Relaxed structures from a DFT study of SiH3Cl adsorbed on Si-terminated CoSi2(111)

They can include metastable forms and reference structures, such as a clean host or a free molecule. Learned potentials proposed many of the starting structures, and made any amorphous part.

A slab (ClCo36H3Si73), relaxed in rev-vdW-DF2 with the first 54 atoms held:
113
Lattice="11.3475 0 0 -5.6737 9.8272 0 0 0 30" pbc="T T F"
Si 0 2.184 6
Si 3.783 2.184 6
Si 7.565 2.184 6
Si -1.891 5.46 6
Si 1.891 5.46 6
Si 5.674 5.46 6
Si -3.782 8.735 6
Si 0 8.735 6
Si 3.783 8.735 6
Co 1.891 1.092 6.772
Co 5.674 1.092 6.772
Co 9.456 1.092 6.772
Co 0 4.368 6.772
Co 3.783 4.368 6.772
Co 7.565 4.368 6.772
Co -1.891 7.643 6.772
Co 1.891 7.643 6.772
Co 5.674 7.643 6.772
Si 0 0 7.544
Si 3.783 0 7.544
Si 7.565 0 7.544
Si -1.891 3.276 7.544
Si 1.891 3.276 7.544
Si 5.674 3.276 7.544
Si -3.783 6.552 7.544
Si 0 6.552 7.544
Si 3.783 6.552 7.544
Si 1.891 1.092 9.088
Si 5.674 1.092 9.088
Si 9.456 1.092 9.088
Si 0 4.368 9.088
Si 3.783 4.368 9.088
Si 7.565 4.368 9.088
Si -1.891 7.643 9.088
Si 1.891 7.643 9.088
Si 5.674 7.643 9.088
Co 0 0 9.861
Co 3.783 0 9.861
Co 7.565 0 9.861
Co -1.891 3.276 9.861
Co 1.891 3.276 9.861
Co 5.674 3.276 9.861
Co -3.783 6.552 9.861
Co 0 6.552 9.861
Co 3.783 6.552 9.861
Si 0 2.184 10.633
Si 3.783 2.184 10.633
Si 7.565 2.184 10.633
Si -1.891 5.46 10.633
Si 1.891 5.46 10.633
Si 5.674 5.46 10.633
Si -3.782 8.735 10.633
Si 0 8.735 10.633
Si 3.783 8.735 10.633
Si -1.855 3.256 12.193
Si 1.929 3.255 12.193
Si 5.708 3.255 12.193
Si -3.746 6.531 12.194
Si 0.036 6.531 12.194
Si 3.818 6.529 12.193
Si -5.637 9.807 12.193
Si -1.855 9.807 12.193
Si 1.927 9.806 12.193
Co 0.035 2.166 12.936
Co 3.815 2.164 12.94
Co 7.596 2.166 12.936
Co -1.858 5.441 12.938
Co 1.924 5.44 12.938
Co 5.706 5.44 12.938
Co -3.749 8.717 12.938
Co 0.032 8.717 12.938
Co 3.815 8.715 12.936
Si 1.919 1.076 13.716
Si 5.701 1.076 13.716
Si 9.484 1.076 13.704
Si 0.028 4.352 13.714
Si 3.81 4.351 13.716
Si 7.593 4.352 13.714
Si -1.864 7.628 13.714
Si 1.918 7.627 13.711
Si 5.702 7.627 13.711
Si 0.031 2.168 15.254
Si 3.812 2.166 15.259
Si 7.592 2.168 15.254
Si -1.862 5.444 15.256
Si 1.921 5.441 15.256
Si 5.702 5.442 15.256
Si -3.752 8.718 15.256
Si 0.028 8.718 15.256
Si 3.812 8.717 15.257
Co 1.918 1.076 16.021
Co 5.702 1.076 16.021
Co 9.484 1.077 15.999
Co 0.028 4.352 16.018
Co 3.81 4.351 16.019
Co 7.592 4.352 16.017
Co -1.864 7.628 16.018
Co 1.918 7.626 16.012
Co 5.702 7.626 16.012
Si -1.869 3.261 16.684
Si 1.913 3.263 16.701
Si 5.697 3.263 16.701
Si -3.761 6.539 16.697
Si 0.023 6.539 16.697
Si 3.805 6.54 16.697
Si -5.655 9.813 16.691
Si -1.869 9.813 16.7
Si 1.918 9.813 16.691
H -0.621 1.899 19.579
H 8.277 1.956 19.571
Cl 3.767 9.136 19.906
Si 9.487 1.363 20.203
H 9.488 1.604 21.671

A slab (ClCo36H3Si73), relaxed in rev-vdW-DF2 with the first 54 atoms held:
113
Lattice="11.3475 0 0 -5.6737 9.8272 0 0 0 30" pbc="T T F"
Si 0 2.184 6
Si 3.783 2.184 6
Si 7.565 2.184 6
Si -1.891 5.46 6
Si 1.891 5.46 6
Si 5.674 5.46 6
Si -3.782 8.735 6
Si 0 8.735 6
Si 3.783 8.735 6
Co 1.891 1.092 6.772
Co 5.674 1.092 6.772
Co 9.456 1.092 6.772
Co 0 4.368 6.772
Co 3.783 4.368 6.772
Co 7.565 4.368 6.772
Co -1.891 7.643 6.772
Co 1.891 7.643 6.772
Co 5.674 7.643 6.772
Si 0 0 7.544
Si 3.783 0 7.544
Si 7.565 0 7.544
Si -1.891 3.276 7.544
Si 1.891 3.276 7.544
Si 5.674 3.276 7.544
Si -3.783 6.552 7.544
Si 0 6.552 7.544
Si 3.783 6.552 7.544
Si 1.891 1.092 9.088
Si 5.674 1.092 9.088
Si 9.456 1.092 9.088
Si 0 4.368 9.088
Si 3.783 4.368 9.088
Si 7.565 4.368 9.088
Si -1.891 7.643 9.088
Si 1.891 7.643 9.088
Si 5.674 7.643 9.088
Co 0 0 9.861
Co 3.783 0 9.861
Co 7.565 0 9.861
Co -1.891 3.276 9.861
Co 1.891 3.276 9.861
Co 5.674 3.276 9.861
Co -3.783 6.552 9.861
Co 0 6.552 9.861
Co 3.783 6.552 9.861
Si 0 2.184 10.633
Si 3.783 2.184 10.633
Si 7.565 2.184 10.633
Si -1.891 5.46 10.633
Si 1.891 5.46 10.633
Si 5.674 5.46 10.633
Si -3.782 8.735 10.633
Si 0 8.735 10.633
Si 3.783 8.735 10.633
Si -1.855 3.255 12.193
Si 1.927 3.255 12.193
Si 5.709 3.254 12.193
Si -3.746 6.531 12.193
Si 0.037 6.532 12.193
Si 3.817 6.531 12.193
Si -5.638 9.806 12.194
Si -1.855 9.806 12.193
Si 1.926 9.804 12.193
Co 0.033 2.164 12.938
Co 3.815 2.164 12.938
Co 7.598 2.162 12.936
Co -1.856 5.442 12.936
Co 1.923 5.441 12.937
Co 5.706 5.441 12.936
Co -3.749 8.717 12.938
Co 0.032 8.717 12.94
Co 3.815 8.716 12.938
Si 1.919 1.076 13.715
Si 5.701 1.076 13.716
Si 9.484 1.075 13.714
Si 0.028 4.352 13.714
Si 3.81 4.351 13.711
Si 7.593 4.351 13.703
Si -1.864 7.628 13.716
Si 1.919 7.628 13.716
Si 5.701 7.628 13.711
Si 0.03 2.166 15.256
Si 3.811 2.166 15.256
Si 7.594 2.165 15.254
Si -1.861 5.444 15.254
Si 1.919 5.444 15.256
Si 5.702 5.443 15.256
Si -3.753 8.719 15.256
Si 0.028 8.719 15.259
Si 3.81 8.718 15.256
Co 1.919 1.076 16.018
Co 5.701 1.077 16.021
Co 9.484 1.075 16.017
Co 0.028 4.352 16.017
Co 3.808 4.352 16.011
Co 7.593 4.351 15.998
Co -1.865 7.627 16.021
Co 1.918 7.628 16.019
Co 5.7 7.628 16.012
Si -1.87 3.264 16.684
Si 1.914 3.263 16.697
Si 5.696 3.267 16.69
Si -3.764 6.535 16.691
Si 0.022 6.538 16.701
Si 3.806 6.538 16.698
Si -5.652 9.814 16.697
Si -1.87 9.815 16.701
Si 1.914 9.815 16.701
H 7.684 2.825 19.557
H -2.429 4.941 19.595
Cl 6.036 5.199 19.901
Si 7.807 4.16 20.203
H 8.001 4.02 21.671

A slab (ClCo36H3Si73), relaxed in rev-vdW-DF2 with the first 54 atoms held:
113
Lattice="11.3475 0 0 -5.6737 9.8272 0 0 0 30" pbc="T T F"
Si 0 2.184 6
Si 3.783 2.184 6
Si 7.565 2.184 6
Si -1.891 5.46 6
Si 1.891 5.46 6
Si 5.674 5.46 6
Si -3.782 8.735 6
Si 0 8.735 6
Si 3.783 8.735 6
Co 1.891 1.092 6.772
Co 5.674 1.092 6.772
Co 9.456 1.092 6.772
Co 0 4.368 6.772
Co 3.783 4.368 6.772
Co 7.565 4.368 6.772
Co -1.891 7.643 6.772
Co 1.891 7.643 6.772
Co 5.674 7.643 6.772
Si 0 0 7.544
Si 3.783 0 7.544
Si 7.565 0 7.544
Si -1.891 3.276 7.544
Si 1.891 3.276 7.544
Si 5.674 3.276 7.544
Si -3.783 6.552 7.544
Si 0 6.552 7.544
Si 3.783 6.552 7.544
Si 1.891 1.092 9.088
Si 5.674 1.092 9.088
Si 9.456 1.092 9.088
Si 0 4.368 9.088
Si 3.783 4.368 9.088
Si 7.565 4.368 9.088
Si -1.891 7.643 9.088
Si 1.891 7.643 9.088
Si 5.674 7.643 9.088
Co 0 0 9.861
Co 3.783 0 9.861
Co 7.565 0 9.861
Co -1.891 3.276 9.861
Co 1.891 3.276 9.861
Co 5.674 3.276 9.861
Co -3.783 6.552 9.861
Co 0 6.552 9.861
Co 3.783 6.552 9.861
Si 0 2.184 10.633
Si 3.783 2.184 10.633
Si 7.565 2.184 10.633
Si -1.891 5.46 10.633
Si 1.891 5.46 10.633
Si 5.674 5.46 10.633
Si -3.782 8.735 10.633
Si 0 8.735 10.633
Si 3.783 8.735 10.633
Si -1.854 3.256 12.193
Si 1.926 3.255 12.193
Si 5.71 3.255 12.193
Si -3.746 6.53 12.193
Si 0.035 6.529 12.193
Si 3.819 6.53 12.193
Si -5.637 9.806 12.193
Si -1.855 9.805 12.193
Si 1.928 9.806 12.193
Co 0.033 2.165 12.938
Co 3.814 2.165 12.936
Co 7.6 2.166 12.936
Co -1.859 5.441 12.94
Co 1.923 5.44 12.938
Co 5.708 5.441 12.938
Co -3.75 8.715 12.938
Co 0.033 8.713 12.936
Co 3.816 8.716 12.938
Si 1.919 1.076 13.711
Si 5.702 1.076 13.703
Si 9.484 1.076 13.714
Si 0.027 4.352 13.716
Si 3.81 4.352 13.711
Si 7.593 4.352 13.716
Si -1.864 7.627 13.716
Si 1.919 7.627 13.713
Si 5.702 7.627 13.714
Si 0.029 2.168 15.256
Si 3.811 2.168 15.256
Si 7.596 2.168 15.254
Si -1.863 5.443 15.259
Si 1.919 5.442 15.256
Si 5.703 5.443 15.256
Si -3.754 8.718 15.256
Si 0.029 8.716 15.254
Si 3.813 8.718 15.256
Co 1.918 1.076 16.012
Co 5.702 1.075 15.997
Co 9.485 1.076 16.017
Co 0.027 4.352 16.019
Co 3.809 4.352 16.012
Co 7.592 4.351 16.021
Co -1.864 7.628 16.021
Co 1.919 7.626 16.016
Co 5.702 7.627 16.018
Si -1.869 3.262 16.701
Si 1.915 3.262 16.698
Si 5.693 3.26 16.691
Si -3.761 6.539 16.701
Si 0.023 6.539 16.701
Si 3.805 6.538 16.697
Si -5.651 9.814 16.697
Si -1.868 9.819 16.691
Si 1.912 9.815 16.684
H 7.064 1.712 19.571
H 0.192 9.402 19.571
Cl 4.181 1.923 19.908
Si 5.974 0.918 20.2
H 6.186 0.799 21.667

A slab (ClCo36H3Si73), relaxed in rev-vdW-DF2 with the first 54 atoms held:
113
Lattice="11.3475 0 0 -5.6737 9.8272 0 0 0 30" pbc="T T F"
Si 0 2.184 6
Si 3.783 2.184 6
Si 7.565 2.184 6
Si -1.891 5.46 6
Si 1.891 5.46 6
Si 5.674 5.46 6
Si -3.782 8.735 6
Si 0 8.735 6
Si 3.783 8.735 6
Co 1.891 1.092 6.772
Co 5.674 1.092 6.772
Co 9.456 1.092 6.772
Co 0 4.368 6.772
Co 3.783 4.368 6.772
Co 7.565 4.368 6.772
Co -1.891 7.643 6.772
Co 1.891 7.643 6.772
Co 5.674 7.643 6.772
Si 0 0 7.544
Si 3.783 0 7.544
Si 7.565 0 7.544
Si -1.891 3.276 7.544
Si 1.891 3.276 7.544
Si 5.674 3.276 7.544
Si -3.783 6.552 7.544
Si 0 6.552 7.544
Si 3.783 6.552 7.544
Si 1.891 1.092 9.088
Si 5.674 1.092 9.088
Si 9.456 1.092 9.088
Si 0 4.368 9.088
Si 3.783 4.368 9.088
Si 7.565 4.368 9.088
Si -1.891 7.643 9.088
Si 1.891 7.643 9.088
Si 5.674 7.643 9.088
Co 0 0 9.861
Co 3.783 0 9.861
Co 7.565 0 9.861
Co -1.891 3.276 9.861
Co 1.891 3.276 9.861
Co 5.674 3.276 9.861
Co -3.783 6.552 9.861
Co 0 6.552 9.861
Co 3.783 6.552 9.861
Si 0 2.184 10.633
Si 3.783 2.184 10.633
Si 7.565 2.184 10.633
Si -1.891 5.46 10.633
Si 1.891 5.46 10.633
Si 5.674 5.46 10.633
Si -3.782 8.735 10.633
Si 0 8.735 10.633
Si 3.783 8.735 10.633
Si -1.854 3.255 12.193
Si 1.93 3.254 12.193
Si 5.709 3.254 12.193
Si -3.746 6.53 12.193
Si 0.037 6.53 12.194
Si 3.819 6.529 12.193
Si -5.636 9.806 12.193
Si -1.855 9.806 12.193
Si 1.927 9.806 12.193
Co 0.036 2.166 12.936
Co 3.816 2.164 12.94
Co 7.597 2.165 12.936
Co -1.857 5.44 12.938
Co 1.925 5.439 12.938
Co 5.707 5.439 12.938
Co -3.748 8.716 12.938
Co 0.033 8.716 12.938
Co 3.816 8.714 12.937
Si 1.92 1.075 13.716
Si 5.702 1.075 13.716
Si 9.484 1.076 13.704
Si 0.028 4.352 13.715
Si 3.811 4.351 13.716
Si 7.593 4.351 13.714
Si -1.863 7.627 13.715
Si 1.919 7.626 13.711
Si 5.702 7.627 13.712
Si 0.032 2.168 15.254
Si 3.812 2.166 15.259
Si 7.593 2.168 15.254
Si -1.862 5.444 15.256
Si 1.921 5.441 15.257
Si 5.702 5.442 15.257
Si -3.752 8.718 15.256
Si 0.029 8.718 15.256
Si 3.812 8.717 15.257
Co 1.919 1.076 16.02
Co 5.702 1.076 16.02
Co 9.484 1.077 16
Co 0.029 4.351 16.019
Co 3.811 4.351 16.02
Co 7.592 4.352 16.016
Co -1.863 7.627 16.018
Co 1.918 7.626 16.012
Co 5.702 7.627 16.012
Si -1.87 3.261 16.685
Si 1.913 3.262 16.701
Si 5.697 3.263 16.701
Si -3.761 6.539 16.697
Si 0.023 6.539 16.697
Si 3.805 6.541 16.697
Si -5.654 9.813 16.688
Si -1.869 9.813 16.7
Si 1.918 9.813 16.692
H -0.475 1.78 19.536
H 8.436 2.024 19.623
Cl 3.741 9.121 19.901
Si 9.621 1.336 20.206
H 9.697 1.565 21.673

A slab (ClCo36H3Si73), relaxed in rev-vdW-DF2 with the first 54 atoms held:
113
Lattice="11.3475 0 0 -5.6737 9.8272 0 0 0 30" pbc="T T F"
Si 0 2.184 6
Si 3.783 2.184 6
Si 7.565 2.184 6
Si -1.891 5.46 6
Si 1.891 5.46 6
Si 5.674 5.46 6
Si -3.782 8.735 6
Si 0 8.735 6
Si 3.783 8.735 6
Co 1.891 1.092 6.772
Co 5.674 1.092 6.772
Co 9.456 1.092 6.772
Co 0 4.368 6.772
Co 3.783 4.368 6.772
Co 7.565 4.368 6.772
Co -1.891 7.643 6.772
Co 1.891 7.643 6.772
Co 5.674 7.643 6.772
Si 0 0 7.544
Si 3.783 0 7.544
Si 7.565 0 7.544
Si -1.891 3.276 7.544
Si 1.891 3.276 7.544
Si 5.674 3.276 7.544
Si -3.783 6.552 7.544
Si 0 6.552 7.544
Si 3.783 6.552 7.544
Si 1.891 1.092 9.088
Si 5.674 1.092 9.088
Si 9.456 1.092 9.088
Si 0 4.368 9.088
Si 3.783 4.368 9.088
Si 7.565 4.368 9.088
Si -1.891 7.643 9.088
Si 1.891 7.643 9.088
Si 5.674 7.643 9.088
Co 0 0 9.861
Co 3.783 0 9.861
Co 7.565 0 9.861
Co -1.891 3.276 9.861
Co 1.891 3.276 9.861
Co 5.674 3.276 9.861
Co -3.783 6.552 9.861
Co 0 6.552 9.861
Co 3.783 6.552 9.861
Si 0 2.184 10.633
Si 3.783 2.184 10.633
Si 7.565 2.184 10.633
Si -1.891 5.46 10.633
Si 1.891 5.46 10.633
Si 5.674 5.46 10.633
Si -3.782 8.735 10.633
Si 0 8.735 10.633
Si 3.783 8.735 10.633
Si -1.857 3.252 12.193
Si 1.927 3.254 12.193
Si 5.71 3.254 12.193
Si -3.747 6.529 12.193
Si 0.036 6.529 12.193
Si 3.818 6.53 12.194
Si -5.639 9.806 12.193
Si -1.855 9.806 12.193
Si 1.928 9.807 12.193
Co 0.032 2.164 12.937
Co 3.816 2.164 12.938
Co 7.597 2.164 12.94
Co -1.859 5.437 12.936
Co 1.924 5.439 12.938
Co 5.706 5.439 12.938
Co -3.751 8.716 12.936
Co 0.035 8.717 12.936
Co 3.815 8.716 12.938
Si 1.918 1.076 13.71
Si 5.701 1.075 13.716
Si 9.483 1.075 13.716
Si 0.027 4.35 13.713
Si 3.81 4.351 13.714
Si 7.592 4.351 13.716
Si -1.864 7.626 13.703
Si 1.919 7.626 13.714
Si 5.7 7.626 13.712
Si 0.026 2.165 15.256
Si 3.811 2.167 15.256
Si 7.592 2.166 15.259
Si -1.863 5.439 15.254
Si 1.921 5.441 15.256
Si 5.702 5.441 15.257
Si -3.755 8.717 15.256
Si 0.03 8.718 15.254
Si 3.81 8.718 15.256
Co 1.917 1.076 16.011
Co 5.699 1.074 16.021
Co 9.482 1.075 16.019
Co 0.026 4.349 16.016
Co 3.809 4.35 16.018
Co 7.592 4.351 16.021
Co -1.864 7.625 15.998
Co 1.919 7.626 16.017
Co 5.699 7.626 16.013
Si -1.869 3.262 16.7
Si 1.912 3.261 16.697
Si 5.694 3.262 16.701
Si -3.76 6.542 16.693
Si 0.02 6.537 16.684
Si 3.804 6.537 16.697
Si -5.651 9.812 16.698
Si -1.874 9.81 16.689
Si 1.912 9.812 16.701
H -0.442 8.391 19.523
H -1.615 6.242 19.626
Cl -3.319 8.583 19.912
Si -1.51 7.609 20.204
H -1.265 7.545 21.669
